Relaxed structures from a DFT study of S on As's site at the As core of the Lomer edge dislocation in GaAs (F-43m)

They can include metastable forms and reference structures, such as a clean host or a free molecule. Learned potentials proposed many of the starting structures, and made any amorphous part.

The defect in the dipole's cell (As279Ga280S, charge +1), relaxed in r2SCAN:
560
Lattice="19.9079 -20.1493 -2.0116 19.9108 20.1493 1.9971 0 0 16.0337" pbc="T T T"
Ga 19.936 -18.005 -0.007
As 22.032 -16.567 -0.008
As 18.051 -16.512 -0.008
Ga 20.441 -12.25 -0.008
Ga 24.431 -12.284 -0.009
Ga 16.548 -12.139 -0.006
Ga 12.631 -11.959 -0.005
As 26.51 -10.884 -0.01
As 18.533 -10.753 -0.007
As 22.453 -10.812 -0.009
As 10.615 -10.664 -0.004
As 14.642 -10.675 -0.006
Ga 8.633 -6.67 -0.003
Ga 12.597 -6.669 -0.005
Ga 16.495 -6.564 -0.006
Ga 20.365 -6.475 -0.008
Ga 24.375 -6.468 -0.01
Ga 28.466 -6.378 -0.011
Ga 32.584 -6.378 -0.012
As 10.615 -5.359 -0.004
As 6.727 -5.222 -0.003
As 14.503 -5.222 -0.005
As 18.353 -5.038 -0.007
As 22.316 -5.027 -0.009
As 26.355 -4.973 -0.01
As 34.695 -4.973 -0.012
As 30.525 -4.852 -0.012
Ga 9.398 -1.236 -0.004
Ga 11.833 -1.237 -0.004
Ga 5.554 -0.822 -0.001
Ga 15.676 -0.821 -0.006
Ga 1.543 -0.744 0
Ga 19.688 -0.743 -0.007
Ga 23.72 -0.7 -0.008
Ga 37.33 -0.7 -0.013
Ga 27.801 -0.617 -0.001
Ga 33.25 -0.617 -0.003
As 19.555 -19.405 1.998
Ga 18.294 -15.099 1.998
Ga 22.257 -15.143 1.996
As 20.328 -13.674 1.996
As 24.345 -13.738 1.995
As 16.483 -13.516 1.999
Ga 18.53 -9.359 1.998
Ga 22.453 -9.367 1.995
Ga 26.499 -9.394 1.994
Ga 10.615 -9.321 2.002
Ga 14.625 -9.33 2.001
As 8.605 -8.013 2.001
As 12.625 -8.012 1.999
As 16.577 -7.934 1.999
As 20.47 -7.899 1.996
As 24.463 -7.928 1.994
As 28.511 -7.874 1.993
Ga 10.615 -4.027 2.001
Ga 6.846 -3.862 2.002
Ga 14.385 -3.862 2
Ga 18.157 -3.626 1.997
Ga 22.125 -3.597 1.995
Ga 26.213 -3.521 1.994
Ga 34.837 -3.521 1.992
Ga 30.525 -3.363 1.993
As 8.791 -2.51 2
As 12.439 -2.512 2.001
As 5.121 -2.214 2.003
As 16.109 -2.213 1.998
As 20.045 -2.149 1.997
As 24.054 -2.117 1.995
As 36.995 -2.117 1.99
As 28.22 -2.021 1.994
As 32.831 -2.021 1.992
Ga 8.18 1.91 2.002
Ga 13.051 1.91 1.999
Ga 4.047 2.097 2.004
Ga 17.185 2.098 1.997
Ga 21.204 2.144 1.996
Ga 25.152 2.205 1.996
Ga 35.9 2.206 1.99
Ga 28.795 2.675 1.993
Ga 32.257 2.676 1.993
As 10.616 3.107 2
As 6.235 3.467 2.002
As 14.996 3.467 1.999
As 19.107 3.582 1.997
As 23.089 3.636 1.996
As 26.795 3.953 1.994
As 34.257 3.954 1.992
S 30.526 4.253 1.992
Ga 8.6 7.718 2.001
Ga 12.634 7.718 2
Ga 16.71 7.865 1.998
Ga 20.701 7.899 1.997
Ga 24.593 8.01 1.995
Ga 28.511 8.19 1.994
As 10.617 9.243 2
As 14.631 9.265 1.999
As 18.689 9.336 1.998
As 22.608 9.396 1.995
As 26.499 9.474 1.995
Ga 24.647 13.585 1.995
Ga 16.767 13.681 1.999
Ga 20.776 13.673 1.997
As 18.825 15.122 1.998
As 22.788 15.11 1.996
Ga 19.955 -18.005 4.003
As 22.045 -16.566 4
As 18.078 -16.513 4.002
Ga 20.44 -12.25 4.001
Ga 24.431 -12.284 3.999
Ga 16.547 -12.14 4.005
Ga 12.618 -11.991 3.998
As 26.51 -10.884 3.998
As 18.531 -10.754 4.002
As 22.452 -10.812 3.999
As 10.615 -10.674 4
As 14.628 -10.692 3.994
Ga 8.633 -6.672 4.007
Ga 12.597 -6.671 4.005
Ga 16.495 -6.565 4.004
Ga 20.365 -6.476 4
Ga 24.375 -6.468 3.998
Ga 28.466 -6.378 3.997
Ga 32.584 -6.378 3.996
As 10.615 -5.36 4.005
As 6.727 -5.223 4.006
As 14.503 -5.223 4.004
As 18.352 -5.039 4.002
As 22.316 -5.027 4
As 26.355 -4.973 3.998
As 34.695 -4.973 3.996
As 30.525 -4.852 3.997
Ga 9.398 -1.237 4.005
Ga 11.833 -1.237 4.005
Ga 5.554 -0.822 4.007
Ga 15.676 -0.822 4.002
Ga 1.544 -0.744 4.008
Ga 19.688 -0.744 4.001
Ga 23.72 -0.701 3.998
Ga 37.33 -0.7 3.994
Ga 27.8 -0.617 3.988
Ga 33.251 -0.617 3.986
As 7.749 0.529 4.007
As 13.481 0.53 4.003
As 3.676 0.694 4.009
As 17.554 0.694 4.002
As 21.585 0.744 4.001
As 25.619 0.819 4.002
As 35.433 0.82 3.996
As 29.288 1.357 4
As 31.766 1.359 3.999
Ga 10.616 4.633 4.004
Ga 6.402 4.909 4.006
Ga 14.831 4.909 4.002
Ga 18.884 5.006 4.001
Ga 22.848 5.05 4.001
Ga 26.663 5.304 4.012
Ga 34.389 5.305 4.009
Ga 30.526 5.585 4.008
As 8.58 6.213 4.005
As 12.652 6.213 4.004
As 16.796 6.411 4.002
As 20.813 6.474 4
As 24.658 6.633 3.999
As 28.512 6.819 3.973
As 32.54 6.82 3.971
Ga 10.617 10.747 4.004
Ga 14.643 10.755 4.003
Ga 18.689 10.782 4.002
Ga 22.612 10.79 4
Ga 26.516 10.819 4.001
As 16.679 12.221 4.003
As 20.671 12.25 4.001
As 24.564 12.215 4
As 12.631 12.275 4.004
Ga 22.985 16.523 4.001
Ga 19.017 16.552 4.002
As 21.096 18 4.001
As 19.558 -19.405 6.006
Ga 18.297 -15.095 6.007
Ga 22.26 -15.142 6.005
As 20.331 -13.672 6.005
As 24.347 -13.737 6.004
As 16.481 -13.518 6.008
Ga 18.529 -9.36 6.006
Ga 22.453 -9.366 6.003
Ga 26.499 -9.393 6.002
Ga 10.615 -9.331 6.009
Ga 14.619 -9.341 6.002
As 8.607 -8.019 6.008
As 12.623 -8.018 6.006
As 16.572 -7.941 6.004
As 20.469 -7.899 6.004
As 24.463 -7.928 6.003
As 28.511 -7.873 6.002
Ga 10.615 -4.029 6.01
Ga 6.846 -3.863 6.01
Ga 14.385 -3.863 6.008
Ga 18.156 -3.627 6.006
Ga 22.126 -3.596 6.003
Ga 26.217 -3.515 5.999
Ga 34.834 -3.515 5.997
Ga 30.525 -3.356 5.998
As 8.791 -2.511 6.009
As 12.439 -2.513 6.009
As 5.121 -2.214 6.012
As 16.109 -2.214 6.006
As 20.045 -2.149 6.005
As 24.055 -2.115 6.003
As 36.995 -2.115 5.998
As 28.222 -2.01 5.996
As 32.828 -2.01 5.994
Ga 8.183 1.91 6.011
Ga 13.048 1.91 6.007
Ga 4.056 2.097 6.013
Ga 17.176 2.098 6.005
Ga 21.185 2.144 6.006
Ga 25.118 2.203 6.01
Ga 35.934 2.204 6.004
Ga 28.78 2.682 6.015
Ga 32.272 2.683 6.014
As 10.616 3.108 6.008
As 6.24 3.468 6.01
As 14.991 3.467 6.007
As 19.095 3.583 6.006
As 23.063 3.636 6.006
As 26.761 3.931 6.009
As 34.291 3.932 6.007
As 30.526 4.265 5.993
Ga 8.6 7.718 6.009
Ga 12.634 7.718 6.008
Ga 16.71 7.865 6.006
Ga 20.702 7.899 6.005
Ga 24.595 8.008 6.006
Ga 28.524 8.158 5.997
As 10.617 9.244 6.008
As 14.631 9.265 6.007
As 18.689 9.336 6.006
As 22.61 9.395 6.004
As 26.513 9.456 5.995
Ga 24.647 13.585 6.004
Ga 16.767 13.68 6.007
Ga 20.776 13.673 6.006
As 18.825 15.122 6.006
As 22.788 15.11 6.005
Ga 19.956 -18.005 8.01
As 22.046 -16.565 8.009
As 18.078 -16.512 8.009
Ga 24.432 -12.283 8.008
Ga 20.442 -12.248 8.009
Ga 16.548 -12.139 8.011
Ga 12.63 -11.977 8.012
As 26.511 -10.882 8.007
As 18.534 -10.753 8.01
As 22.454 -10.811 8.008
As 10.615 -10.675 8.013
As 14.637 -10.682 8.011
Ga 8.633 -6.677 8.014
Ga 12.597 -6.676 8.012
Ga 16.491 -6.572 8.011
Ga 20.365 -6.476 8.008
Ga 24.376 -6.466 8.006
Ga 28.467 -6.375 8.005
Ga 32.583 -6.376 8.004
As 10.615 -5.364 8.013
As 6.729 -5.226 8.014
As 14.502 -5.226 8.012
As 18.349 -5.043 8.009
As 22.316 -5.026 8.008
As 26.356 -4.97 8.004
As 34.694 -4.97 8.002
As 30.525 -4.848 8.003
Ga 9.399 -1.237 8.013
Ga 11.832 -1.237 8.013
Ga 5.555 -0.822 8.015
Ga 15.675 -0.822 8.01
Ga 1.546 -0.744 8.016
Ga 19.685 -0.744 8.009
Ga 23.719 -0.7 8.008
Ga 37.331 -0.7 8.004
Ga 27.808 -0.621 8.007
Ga 33.243 -0.621 8.005
As 7.75 0.53 8.015
As 13.48 0.53 8.011
As 3.679 0.694 8.017
As 17.552 0.695 8.009
As 21.581 0.744 8.009
As 25.617 0.816 8.01
As 35.435 0.817 8.005
As 29.282 1.34 8.008
As 31.771 1.342 8.007
Ga 10.616 4.633 8.013
Ga 6.403 4.91 8.015
Ga 14.829 4.91 8.011
Ga 18.881 5.007 8.01
Ga 22.844 5.053 8.01
Ga 26.672 5.308 8.012
Ga 34.38 5.309 8.01
Ga 30.526 5.584 8.005
As 8.581 6.214 8.014
As 12.651 6.214 8.012
As 16.793 6.412 8.011
As 20.81 6.476 8.01
As 24.66 6.63 8.009
As 28.514 6.832 8.005
As 32.538 6.833 8.004
Ga 10.617 10.748 8.013
Ga 14.643 10.756 8.012
Ga 18.689 10.782 8.01
Ga 22.612 10.789 8.008
Ga 26.522 10.807 8.002
As 16.679 12.221 8.011
As 20.672 12.249 8.009
As 24.57 12.209 8.005
As 12.631 12.276 8.012
Ga 22.986 16.522 8.01
Ga 19.016 16.553 8.01
As 21.097 18 8.01
As 19.559 -19.406 10.013
Ga 18.297 -15.095 10.012
Ga 22.261 -15.142 10.013
As 20.331 -13.672 10.013
As 24.347 -13.737 10.012
As 16.481 -13.518 10.014
Ga 18.53 -9.359 10.015
Ga 22.454 -9.365 10.012
Ga 26.499 -9.392 10.011
Ga 30.525 -9.4 10.01
Ga 10.615 -9.331 10.017
Ga 14.62 -9.341 10.021
As 8.607 -8.019 10.02
As 12.623 -8.018 10.018
As 16.572 -7.94 10.018
As 20.47 -7.898 10.013
As 24.464 -7.925 10.012
As 28.511 -7.871 10.01
Ga 10.615 -4.029 10.016
Ga 6.846 -3.863 10.017
Ga 14.385 -3.863 10.015
Ga 18.155 -3.627 10.012
Ga 22.125 -3.596 10.012
Ga 26.216 -3.518 10.011
Ga 34.835 -3.519 10.009
Ga 30.525 -3.359 10.01
As 8.791 -2.512 10.016
As 12.439 -2.513 10.017
As 5.122 -2.215 10.019
As 16.108 -2.214 10.014
As 20.044 -2.15 10.013
As 24.054 -2.117 10.012
As 36.996 -2.117 10.007
As 28.22 -2.021 10.01
As 32.831 -2.021 10.009
Ga 8.184 1.91 10.019
Ga 13.048 1.91 10.015
Ga 4.057 2.098 10.021
Ga 17.175 2.098 10.013
Ga 21.184 2.145 10.013
Ga 25.12 2.206 10.012
Ga 35.932 2.206 10.007
Ga 28.789 2.683 10.01
Ga 32.264 2.684 10.009
As 10.616 3.108 10.017
As 6.241 3.468 10.019
As 14.991 3.468 10.015
As 19.094 3.584 10.014
As 23.062 3.636 10.013
As 26.765 3.93 10.011
As 34.287 3.931 10.009
As 30.526 4.275 10.01
Ga 8.6 7.719 10.018
Ga 12.633 7.719 10.017
Ga 16.709 7.866 10.015
Ga 20.7 7.9 10.014
Ga 24.593 8.01 10.012
Ga 28.512 8.172 10.011
As 10.617 9.245 10.017
As 14.63 9.267 10.016
As 18.687 9.338 10.015
As 22.608 9.396 10.012
As 26.504 9.467 10.012
Ga 24.651 13.577 10.012
Ga 16.766 13.683 10.014
Ga 20.777 13.673 10.014
As 18.826 15.123 10.014
As 22.792 15.105 10.013
Ga 19.955 -18.005 12.017
As 22.045 -16.566 12.017
As 18.078 -16.513 12.016
Ga 24.431 -12.284 12.016
Ga 20.44 -12.25 12.017
Ga 16.547 -12.14 12.016
Ga 12.618 -11.99 12.025
As 26.51 -10.883 12.015
As 18.532 -10.753 12.019
As 22.452 -10.812 12.016
As 10.615 -10.674 12.025
As 14.628 -10.692 12.028
Ga 8.633 -6.671 12.021
Ga 12.597 -6.671 12.019
Ga 16.495 -6.564 12.019
Ga 20.366 -6.475 12.017
Ga 24.376 -6.466 12.017
Ga 28.467 -6.375 12.015
Ga 32.583 -6.376 12.015
As 10.615 -5.36 12.021
As 6.727 -5.223 12.022
As 14.503 -5.223 12.02
As 18.353 -5.038 12.018
As 22.316 -5.026 12.017
As 26.357 -4.969 12.017
As 34.693 -4.97 12.015
As 30.525 -4.848 12.016
Ga 9.398 -1.237 12.02
Ga 11.832 -1.238 12.021
Ga 5.555 -0.823 12.023
Ga 15.675 -0.822 12.018
Ga 1.546 -0.745 12.024
Ga 19.685 -0.744 12.017
Ga 23.719 -0.7 12.015
Ga 37.332 -0.7 12.011
Ga 27.808 -0.621 12.014
Ga 33.243 -0.621 12.012
As 7.75 0.529 12.023
As 13.48 0.53 12.019
As 3.679 0.694 12.024
As 17.552 0.694 12.017
As 21.581 0.743 12.016
As 25.616 0.816 12.015
As 35.435 0.817 12.009
As 29.282 1.34 12.012
As 31.771 1.342 12.011
Ga 10.616 4.634 12.021
Ga 6.403 4.91 12.023
Ga 14.829 4.91 12.02
Ga 18.88 5.007 12.018
Ga 22.844 5.053 12.016
Ga 26.672 5.308 12.01
Ga 34.38 5.309 12.007
Ga 30.526 5.584 12.014
As 8.581 6.214 12.022
As 12.651 6.214 12.021
As 16.793 6.412 12.019
As 20.81 6.476 12.018
As 24.66 6.63 12.015
As 28.514 6.832 12.016
As 32.538 6.833 12.014
Ga 14.642 10.757 12.02
Ga 18.688 10.784 12.019
Ga 22.612 10.79 12.017
Ga 26.521 10.808 12.021
As 16.678 12.224 12.02
As 24.569 12.209 12.019
As 12.63 12.278 12.021
As 20.671 12.25 12.018
Ga 22.986 16.521 12.016
Ga 19.017 16.553 12.019
As 21.097 17.999 12.017
As 19.554 -19.405 14.021
Ga 18.294 -15.099 14.021
Ga 22.257 -15.143 14.022
As 20.328 -13.674 14.022
As 24.345 -13.738 14.02
As 16.483 -13.516 14.023
Ga 18.53 -9.359 14.022
Ga 22.454 -9.366 14.02
Ga 26.499 -9.393 14.019
Ga 10.615 -9.321 14.023
Ga 14.625 -9.33 14.022
As 8.605 -8.013 14.026
As 12.625 -8.012 14.024
As 16.577 -7.934 14.023
As 20.47 -7.899 14.022
As 24.463 -7.928 14.02
As 28.511 -7.873 14.019
Ga 10.615 -4.027 14.025
Ga 6.846 -3.862 14.026
Ga 14.386 -3.861 14.024
Ga 18.157 -3.625 14.022
Ga 22.126 -3.595 14.021
Ga 26.217 -3.514 14.022
Ga 34.833 -3.515 14.021
Ga 30.525 -3.355 14.021
As 8.791 -2.51 14.025
As 12.439 -2.512 14.026
As 5.121 -2.213 14.028
As 16.109 -2.213 14.023
As 20.046 -2.148 14.022
As 24.055 -2.115 14.021
As 36.995 -2.115 14.016
As 28.222 -2.01 14.025
As 32.828 -2.01 14.023
Ga 8.183 1.91 14.027
Ga 13.048 1.91 14.024
Ga 4.056 2.097 14.028
Ga 17.176 2.097 14.021
Ga 21.185 2.144 14.02
Ga 25.118 2.203 14.015
Ga 35.934 2.204 14.01
Ga 28.78 2.682 14.006
Ga 32.272 2.683 14.005
As 10.616 3.107 14.025
As 6.24 3.467 14.027
As 14.991 3.467 14.024
As 19.095 3.583 14.022
As 23.063 3.636 14.02
As 26.761 3.931 14.013
As 34.291 3.932 14.01
As 30.526 4.265 14.026
Ga 8.6 7.719 14.026
Ga 12.633 7.718 14.025
Ga 16.71 7.865 14.024
Ga 20.702 7.899 14.022
Ga 24.594 8.009 14.018
Ga 28.524 8.158 14.024
As 10.617 9.245 14.025
As 14.631 9.266 14.024
As 18.689 9.337 14.023
As 22.61 9.396 14.021
As 26.513 9.456 14.029
Ga 24.646 13.585 14.019
Ga 16.766 13.683 14.025
Ga 20.775 13.674 14.023
As 18.825 15.123 14.023
As 22.788 15.11 14.021
As 7.749 0.53 16.031
As 13.481 0.53 16.028
As 3.676 0.694 16.033
As 17.554 0.695 16.026
As 21.585 0.744 16.024
As 25.619 0.819 16.023
As 35.433 0.82 16.017
As 29.288 1.357 16.021
As 31.766 1.359 16.02
Ga 10.616 4.633 16.03
Ga 6.402 4.909 16.032
Ga 14.831 4.909 16.028
Ga 18.884 5.006 16.027
Ga 22.847 5.05 16.025
Ga 26.663 5.304 16.01
Ga 34.389 5.305 16.008
Ga 30.526 5.585 16.011
As 8.58 6.214 16.03
As 12.652 6.213 16.029
As 16.795 6.411 16.028
As 20.813 6.475 16.027
As 24.658 6.632 16.024
As 28.512 6.819 16.048
As 32.54 6.82 16.046
Ga 10.617 10.748 16.03
Ga 14.643 10.756 16.029
Ga 18.688 10.782 16.027
Ga 22.611 10.79 16.025
Ga 26.516 10.819 16.022
As 16.678 12.221 16.028
As 20.671 12.25 16.026
As 24.564 12.216 16.024
As 12.63 12.276 16.029
Ga 22.985 16.523 16.026
Ga 19.016 16.554 16.028
As 21.096 18.001 16.026
